Relaxed structures from a DFT study of Ga on As's site at the As core of the 90° Shockley partial in GaAs (F-43m)

They can include metastable forms and reference structures, such as a clean host or a free molecule. Learned potentials proposed many of the starting structures, and made any amorphous part.

The defect in the dipole's cell (As287Ga289, charge -1, net moment 1 μB), relaxed in r2SCAN:
576
Lattice="19.6274 -19.6999 0.0151 21.968 19.6999 -0.0305 0 0 16.0337" pbc="T T T"
As 20.428 -16.825 0.011
Ga 22.721 -15.997 0.01
As 15.68 -13.528 0.011
As 22.624 -13.54 0.006
Ga 18.002 -12.708 0.012
As 10.982 -10.242 0.023
As 17.972 -10.248 0.007
Ga 20.294 -9.433 0.003
As 20.333 -6.975 0.001
Ga 29.521 -6.212 0.008
Ga 8.594 -6.111 0.018
As 36.231 -3.796 0.002
As 8.501 -3.656 0.017
Ga 3.804 -2.864 0.016
As 18.542 -0.425 -0.005
Ga 1.099 0.416 0.023
As 35.443 2.831 0.009
As 21.148 2.869 -0.009
Ga 16.644 3.747 -0.004
Ga 23.479 3.707 -0.013
Ga 37.754 3.714 -0.008
As 30.601 6.124 0.035
As 16.711 6.182 0.004
As 23.584 6.164 -0.004
Ga 19.004 6.989 -0.003
Ga 25.911 6.984 0
Ga 32.939 6.969 0.002
As 12.138 9.388 -0.006
As 19.02 9.436 0.004
As 25.945 9.445 -0.001
Ga 14.426 10.202 0.03
Ga 21.316 10.265 -0.005
Ga 28.27 10.269 0.012
As 21.275 12.721 -0.007
As 28.244 12.732 -0.004
Ga 16.679 13.46 -0.003
Ga 23.576 13.547 -0.011
As 23.466 16.002 -0.019
Ga 18.848 16.798 -0.011
As 29.583 -3.749 0.052
As 3.441 -0.414 0.079
Ga 7.907 0.397 0.057
Ga 30.585 3.64 0.093
As 14.397 12.641 0.07
Ga 31.889 -3.031 0.254
Ga 13.892 0.613 0.266
As 32.434 -0.628 0.741
Ga 11.647 0.604 1.299
As 12.243 -3.566 1.849
As 34.728 -0.616 1.751
Ga 12.18 -6.046 1.942
As 28.792 -0.466 1.937
Ga 24.339 0.421 1.916
As 10.972 2.924 1.893
Ga 8.706 7.008 1.942
As 16.979 -16.814 2.015
Ga 19.284 -15.984 2.018
As 19.171 -13.532 2.012
As 26.047 -13.508 1.986
Ga 14.471 -12.741 2.017
Ga 21.478 -12.714 2.008
As 14.468 -10.258 2.009
As 21.443 -10.26 2.004
As 28.309 -10.262 1.984
Ga 30.621 -9.515 2.001
Ga 9.817 -9.381 2.031
Ga 16.804 -9.431 2.013
Ga 23.747 -9.433 2.002
As 30.608 -7.089 2.009
As 16.845 -6.963 2.015
As 23.777 -6.981 1.998
As 9.829 -6.89 2.017
Ga 19.185 -6.152 2.006
Ga 26.086 -6.176 1.99
As 5.019 -3.665 2.028
As 19.318 -3.692 2.006
As 26.175 -3.717 1.982
Ga 35.113 -3.037 2.024
Ga 21.661 -2.861 1.983
Ga 28.478 -2.928 2.022
Ga 14.689 -2.811 1.973
As 21.981 -0.411 1.975
Ga 17.507 0.409 2.025
Ga 39.266 0.432 1.977
As 4.236 2.872 1.999
As 17.721 2.866 2
As 24.642 2.873 1.981
Ga 34.149 3.577 2.013
Ga 20.024 3.697 1.998
Ga 27.011 3.682 1.995
Ga 6.492 3.752 1.959
Ga 13.216 3.809 1.969
As 34.1 6.08 1.997
As 13.275 6.225 2.004
As 20.129 6.153 2.001
As 27.086 6.152 2.001
Ga 15.576 6.98 2.01
Ga 22.435 6.989 2
Ga 29.434 6.957 2.044
As 15.581 9.415 2.028
As 22.469 9.448 2.001
As 29.461 9.443 2.017
Ga 17.868 10.238 2.011
Ga 24.782 10.28 2
As 17.827 12.685 2.013
As 24.755 12.739 1.997
Ga 20.11 13.523 2.001
Ga 27.074 13.575 2.003
As 20.003 15.977 1.994
Ga 22.28 16.817 1.986
As 21.952 19.274 1.988
Ga 32.891 -6.308 2.123
Ga 7.342 -2.79 2.064
As 15.216 -0.403 2.055
Ga 4.644 0.424 2.066
As 31.705 2.778 2.141
As 7.027 -0.338 2.202
As 32.869 -3.875 2.276
Ga 31.034 0.397 2.461
As 11.759 -0.363 3.63
Ga 11.195 -2.749 3.911
As 38.07 -0.43 3.92
Ga 27.648 0.409 3.893
Ga 35.684 0.413 3.889
Ga 9.86 3.797 3.921
As 9.848 6.228 3.939
As 20.437 -16.823 4.02
Ga 22.73 -15.995 4.021
As 15.675 -13.541 4.016
As 22.619 -13.545 4.013
Ga 17.999 -12.718 4.014
Ga 24.912 -12.722 4.005
As 10.981 -10.256 4.027
As 17.973 -10.259 4.011
As 24.868 -10.277 4.004
Ga 27.166 -9.479 3.994
Ga 13.305 -9.384 4.005
Ga 20.294 -9.441 4.008
As 20.332 -6.984 4.005
As 27.161 -7.046 4.001
As 13.325 -6.895 3.981
Ga 29.472 -6.34 4.013
Ga 22.647 -6.156 4
Ga 15.684 -6.109 4.017
Ga 8.673 -5.994 4.028
As 29.464 -3.923 3.994
As 36.238 -3.771 4.048
As 22.763 -3.7 3.991
As 15.782 -3.644 4.023
As 8.699 -3.489 4.031
Ga 3.779 -2.875 4.022
Ga 18.166 -2.85 4.006
Ga 25.078 -2.879 3.981
As 3.439 -0.421 4.019
As 25.349 -0.422 3.963
Ga 1.121 0.422 3.998
Ga 14.06 0.388 4.044
Ga 20.88 0.418 4.014
As 28.147 2.838 4.02
As 14.292 2.859 3.954
As 21.159 2.871 3.998
As 35.411 2.859 4.001
As 7.574 2.995 3.988
Ga 16.585 3.679 4
Ga 23.49 3.703 3.989
Ga 37.749 3.7 3.982
As 16.684 6.134 4.012
As 23.596 6.168 3.997
Ga 12.139 7.01 4.002
Ga 18.982 6.958 4.006
Ga 25.922 7.004 3.998
Ga 32.939 6.95 4.01
As 12.13 9.436 4.011
As 19.01 9.411 4.01
As 25.966 9.472 4
Ga 14.438 10.189 4.042
Ga 21.305 10.251 4.007
Ga 28.298 10.312 4.011
As 21.266 12.707 4.005
As 28.304 12.795 4.001
Ga 16.683 13.478 4.027
Ga 23.566 13.535 4
As 23.45 15.989 3.994
Ga 18.848 16.818 3.992
As 18.53 -0.408 4.069
Ga 30.567 3.616 4.136
As 30.595 6.105 4.074
As 14.42 12.617 4.088
Ga 31.668 -3.047 4.27
Ga 8.069 0.606 4.287
As 31.147 -0.637 4.779
Ga 10.309 0.595 5.323
As 28.841 -0.619 5.756
As 34.766 -0.484 5.935
Ga 39.242 0.418 5.934
As 10.942 2.916 5.902
As 16.955 -16.824 6.02
Ga 19.268 -15.997 6.022
As 19.16 -13.541 6.022
As 26.045 -13.506 6.023
Ga 14.506 -12.7 6.02
Ga 21.469 -12.724 6.019
As 21.433 -10.268 6.015
As 28.309 -10.264 6
As 14.484 -10.232 6.005
Ga 30.611 -9.486 6.03
Ga 9.817 -9.385 6.03
Ga 16.817 -9.424 6.013
Ga 23.737 -9.444 6.007
As 30.598 -7.057 6.046
As 16.856 -6.965 6.006
As 23.758 -6.995 6.008
As 9.828 -6.895 6.029
Ga 19.191 -6.154 6.008
Ga 26.066 -6.204 6.009
Ga 12.177 -6.048 6.006
As 26.125 -3.756 5.994
As 4.996 -3.696 6.018
As 19.313 -3.699 5.998
As 12.232 -3.563 6.004
Ga 28.427 -3.032 5.965
Ga 35.068 -2.951 6.032
Ga 21.647 -2.866 5.994
Ga 7.304 -2.809 6.014
As 21.992 -0.419 6.009
Ga 24.312 0.437 5.991
As 4.233 2.876 6.014
As 17.701 2.861 6.009
As 24.623 2.887 6.001
Ga 13.236 3.701 5.965
Ga 20.019 3.684 6.002
Ga 26.973 3.722 5.99
Ga 34.228 3.69 6.043
Ga 6.499 3.754 6.017
As 13.262 6.147 5.985
As 20.125 6.144 6.009
As 27.074 6.18 6.007
As 34.152 6.155 6.013
Ga 8.711 6.999 5.96
Ga 15.556 6.954 6.018
Ga 22.435 6.976 6.003
Ga 29.419 6.985 6.048
As 15.573 9.396 6.043
As 22.467 9.435 6.008
As 29.456 9.461 6.023
Ga 17.865 10.217 6.015
Ga 24.78 10.263 6.007
As 17.833 12.664 6.019
As 24.746 12.721 6.003
Ga 20.109 13.528 6.009
Ga 27.062 13.552 6
As 19.997 15.986 6.003
Ga 22.279 16.826 5.998
As 21.968 19.286 5.968
Ga 32.892 -6.295 6.101
Ga 14.648 -2.783 6.053
As 6.747 -0.401 6.093
Ga 4.466 0.414 6.056
Ga 17.333 0.415 6.067
As 32.859 -3.861 6.203
As 14.938 -0.335 6.195
As 31.903 2.825 6.156
Ga 32.537 0.436 6.478
As 10.198 -0.389 7.635
Ga 10.816 -2.774 7.911
As 25.513 -0.422 7.927
Ga 35.915 0.383 7.894
Ga 27.898 0.456 7.882
Ga 9.874 3.764 7.922
As 20.427 -16.826 8.029
Ga 22.72 -15.997 8.027
As 15.676 -13.531 8.028
As 22.623 -13.541 8.023
Ga 17.999 -12.711 8.028
Ga 24.906 -12.681 8.015
As 17.969 -10.251 8.023
As 10.981 -10.243 8.039
As 24.88 -10.239 8.013
Ga 13.316 -9.411 8.014
Ga 20.29 -9.436 8.02
Ga 27.186 -9.436 8.005
As 20.325 -6.978 8.018
As 27.203 -6.991 8.015
As 13.357 -6.939 7.989
Ga 22.644 -6.156 8.015
Ga 8.595 -6.111 8.034
Ga 15.708 -6.139 8.015
As 36.207 -3.798 8.026
As 8.502 -3.656 8.034
As 15.838 -3.684 8.01
As 22.752 -3.696 7.999
As 29.535 -3.732 7.997
Ga 3.804 -2.864 8.034
Ga 18.2 -2.87 8.014
Ga 25.071 -2.871 7.994
As 18.542 -0.426 8.014
As 38.214 -0.438 7.971
Ga 1.099 0.415 8.041
Ga 20.864 0.417 7.997
As 35.438 2.825 8.027
As 7.629 2.875 7.997
As 21.148 2.868 8.01
As 28.182 2.892 7.965
As 14.363 2.993 8.005
Ga 16.645 3.746 8.014
Ga 23.479 3.707 8.008
Ga 37.749 3.71 8.008
As 30.601 6.121 8.047
As 9.842 6.195 7.957
As 16.712 6.181 8.023
As 23.584 6.164 8.013
Ga 12.143 6.962 7.985
Ga 19.004 6.989 8.015
Ga 25.911 6.984 8.018
Ga 32.938 6.968 8.018
As 12.137 9.386 7.993
As 19.021 9.435 8.023
As 25.945 9.445 8.017
Ga 14.423 10.204 8.046
Ga 21.316 10.264 8.013
Ga 28.271 10.268 8.029
As 21.275 12.719 8.013
As 28.244 12.732 8.013
Ga 16.672 13.46 8.015
Ga 23.576 13.546 8.008
As 23.467 16 8.001
Ga 18.83 16.796 8.01
Ga 29.508 -6.193 8.051
As 3.441 -0.415 8.095
Ga 7.907 0.396 8.073
Ga 30.585 3.637 8.101
As 14.389 12.644 8.1
Ga 31.845 -3.037 8.269
Ga 13.893 0.612 8.283
As 32.415 -0.633 8.757
Ga 11.647 0.605 9.316
As 34.708 -0.628 9.768
As 12.244 -3.565 9.867
As 28.782 -0.444 9.926
Ga 24.343 0.42 9.943
As 10.972 2.925 9.909
As 16.976 -16.816 10.031
Ga 19.281 -15.986 10.034
As 19.168 -13.534 10.028
As 26.043 -13.515 10.002
Ga 14.471 -12.739 10.034
Ga 21.475 -12.716 10.025
As 14.468 -10.257 10.026
As 21.44 -10.262 10.02
As 28.305 -10.274 10
Ga 30.618 -9.53 10.002
Ga 9.817 -9.38 10.047
Ga 16.804 -9.431 10.03
Ga 23.743 -9.433 10.02
As 30.588 -7.122 10.029
As 16.845 -6.964 10.034
As 23.777 -6.982 10.015
As 9.829 -6.89 10.034
Ga 19.185 -6.153 10.026
Ga 26.085 -6.164 10.023
Ga 12.181 -6.046 9.959
As 5.021 -3.666 10.045
As 19.318 -3.693 10.031
As 26.178 -3.707 9.971
Ga 35.044 -3.059 10.044
Ga 21.662 -2.864 10.016
Ga 28.507 -2.915 10.029
Ga 14.691 -2.81 9.993
As 21.984 -0.413 9.995
Ga 17.508 0.408 10.045
Ga 39.26 0.429 9.994
As 4.234 2.868 10.016
As 17.721 2.866 10.019
As 24.645 2.872 10
Ga 34.147 3.581 10.028
Ga 6.49 3.748 9.975
Ga 20.025 3.696 10.017
Ga 27.015 3.679 10.011
Ga 13.215 3.813 9.983
As 27.089 6.15 10.017
As 34.101 6.083 10.013
As 13.271 6.23 10.016
As 20.13 6.152 10.019
Ga 8.702 7.002 9.956
Ga 15.573 6.982 10.026
Ga 22.436 6.987 10.019
As 15.576 9.417 10.046
As 22.47 9.446 10.02
As 29.462 9.441 10.032
Ga 17.864 10.239 10.028
Ga 24.783 10.276 10.019
As 17.821 12.687 10.031
As 24.757 12.737 10.015
Ga 20.105 13.521 10.018
Ga 27.075 13.574 10.02
As 19.995 15.975 10.009
Ga 22.274 16.816 10.002
As 21.948 19.272 10.004
Ga 32.852 -6.298 10.143
Ga 7.343 -2.79 10.081
As 15.217 -0.401 10.074
Ga 4.643 0.421 10.082
Ga 29.436 6.954 10.059
As 7.028 -0.339 10.218
As 31.706 2.788 10.152
As 32.774 -3.869 10.332
Ga 31.011 0.417 10.468
As 11.758 -0.362 11.647
Ga 29.407 -3.974 11.914
Ga 11.195 -2.748 11.928
As 38.062 -0.429 11.936
Ga 27.66 0.404 11.904
Ga 35.674 0.413 11.901
Ga 9.859 3.797 11.938
As 20.432 -16.828 12.036
Ga 22.725 -16.002 12.038
As 22.61 -13.555 12.029
As 15.675 -13.54 12.033
Ga 17.999 -12.717 12.031
Ga 24.901 -12.738 12.021
As 10.982 -10.253 12.044
As 17.974 -10.258 12.028
As 24.852 -10.3 12.019
Ga 27.144 -9.504 12.007
Ga 13.307 -9.381 12.022
Ga 20.295 -9.441 12.025
As 27.158 -7.093 12.009
As 20.336 -6.984 12.023
As 13.327 -6.893 11.999
Ga 29.452 -6.305 12.026
Ga 22.653 -6.155 12.018
Ga 15.686 -6.108 12.035
Ga 8.673 -5.995 12.045
As 22.79 -3.701 12.015
As 15.785 -3.642 12.043
As 8.699 -3.489 12.048
Ga 3.778 -2.876 12.037
Ga 18.171 -2.851 12.03
Ga 25.123 -2.895 11.996
As 3.437 -0.422 12.035
As 25.363 -0.431 11.981
Ga 1.118 0.418 12.013
Ga 20.885 0.416 12.033
As 28.152 2.836 12.039
As 14.289 2.864 11.971
As 21.162 2.87 12.016
As 35.408 2.861 12.016
As 7.574 2.994 12.005
Ga 16.583 3.681 12.016
Ga 23.494 3.702 12.008
Ga 37.746 3.7 11.997
As 16.681 6.136 12.028
As 9.846 6.226 11.955
As 23.598 6.166 12.016
Ga 12.137 7.012 12.018
Ga 18.98 6.959 12.022
Ga 25.926 6.996 12.018
Ga 32.94 6.954 12.026
As 12.123 9.434 12.025
As 19.008 9.412 12.026
As 25.968 9.465 12.019
Ga 21.303 10.25 12.023
Ga 28.299 10.309 12.028
As 21.265 12.706 12.021
As 28.305 12.793 12.018
Ga 16.669 13.478 12.043
Ga 23.565 13.534 12.016
As 23.449 15.988 12.007
Ga 18.83 16.816 12
As 36.215 -3.77 12.056
As 18.533 -0.408 12.088
Ga 14.058 0.392 12.061
As 30.597 6.108 12.092
Ga 14.428 10.196 12.057
As 14.405 12.624 12.1
Ga 30.571 3.62 12.153
Ga 8.069 0.606 12.305
Ga 31.553 -3.007 12.392
As 31.147 -0.571 12.81
Ga 10.309 0.596 13.341
As 28.859 -0.603 13.779
Ga 39.241 0.419 13.947
As 10.941 2.917 13.92
As 16.954 -16.823 14.036
Ga 19.267 -15.997 14.038
As 19.16 -13.541 14.039
As 26.043 -13.511 14.04
Ga 14.511 -12.693 14.037
Ga 21.469 -12.724 14.036
As 21.435 -10.268 14.033
As 28.309 -10.27 14.013
As 14.488 -10.227 14.023
Ga 9.818 -9.385 14.048
Ga 16.821 -9.42 14.03
Ga 23.739 -9.443 14.021
As 30.593 -7.086 14.046
As 16.861 -6.962 14.024
As 23.771 -6.993 14.023
As 9.828 -6.895 14.046
Ga 19.197 -6.152 14.025
Ga 26.084 -6.205 14.002
Ga 12.177 -6.048 14.023
As 26.225 -3.759 13.995
As 4.995 -3.696 14.033
As 19.33 -3.697 14.019
As 12.231 -3.562 14.021
Ga 28.584 -3.047 13.989
Ga 21.672 -2.869 14.014
Ga 7.303 -2.809 14.031
As 34.765 -0.475 13.955
As 22.001 -0.42 14.028
Ga 24.323 0.432 14.003
As 4.231 2.874 14.03
As 17.7 2.863 14.025
As 24.628 2.882 14.02
Ga 13.233 3.707 13.984
Ga 20.018 3.685 14.017
Ga 26.982 3.707 14.014
Ga 6.497 3.752 14.034
As 20.124 6.145 14.024
As 13.257 6.154 14.006
As 27.078 6.17 14.029
As 34.158 6.168 14.03
Ga 8.709 6.997 13.978
Ga 15.552 6.956 14.033
Ga 22.435 6.976 14.019
As 22.467 9.435 14.024
As 29.456 9.46 14.04
Ga 17.862 10.218 14.03
Ga 24.78 10.262 14.022
As 17.831 12.665 14.031
As 24.746 12.72 14.018
Ga 20.106 13.528 14.022
Ga 27.062 13.551 14.015
As 19.995 15.987 14.009
Ga 22.277 16.826 14.009
As 21.967 19.285 13.984
Ga 30.615 -9.498 14.058
Ga 32.872 -6.293 14.115
Ga 35.076 -2.941 14.053
Ga 14.646 -2.781 14.069
As 6.747 -0.401 14.111
Ga 4.465 0.412 14.073
Ga 17.332 0.417 14.083
Ga 34.238 3.706 14.06
Ga 29.42 6.983 14.066
As 15.569 9.398 14.056
As 32.873 -3.854 14.225
As 14.937 -0.333 14.211
As 31.914 2.855 14.183
Ga 32.545 0.472 14.505
As 10.197 -0.389 15.652
Ga 10.814 -2.774 15.928
As 25.525 -0.424 15.944
Ga 27.915 0.433 15.894
Ga 35.927 0.393 15.903
Ga 9.874 3.765 15.941
Ga 24.908 -12.68 16.03
As 24.883 -10.238 16.029
Ga 13.316 -9.41 16.031
Ga 27.189 -9.438 16.015
As 27.21 -6.991 16.023
As 13.358 -6.938 16.006
Ga 22.654 -6.154 16.025
Ga 15.709 -6.138 16.031
As 15.838 -3.684 16.024
As 22.792 -3.695 16.017
Ga 18.201 -2.87 16.026
Ga 25.129 -2.877 15.983
As 38.223 -0.436 15.987
Ga 20.864 0.419 16.008
As 7.629 2.875 16.015
As 28.188 2.876 16.002
As 14.363 2.994 16.021
As 9.842 6.197 15.976
Ga 12.143 6.964 16.013
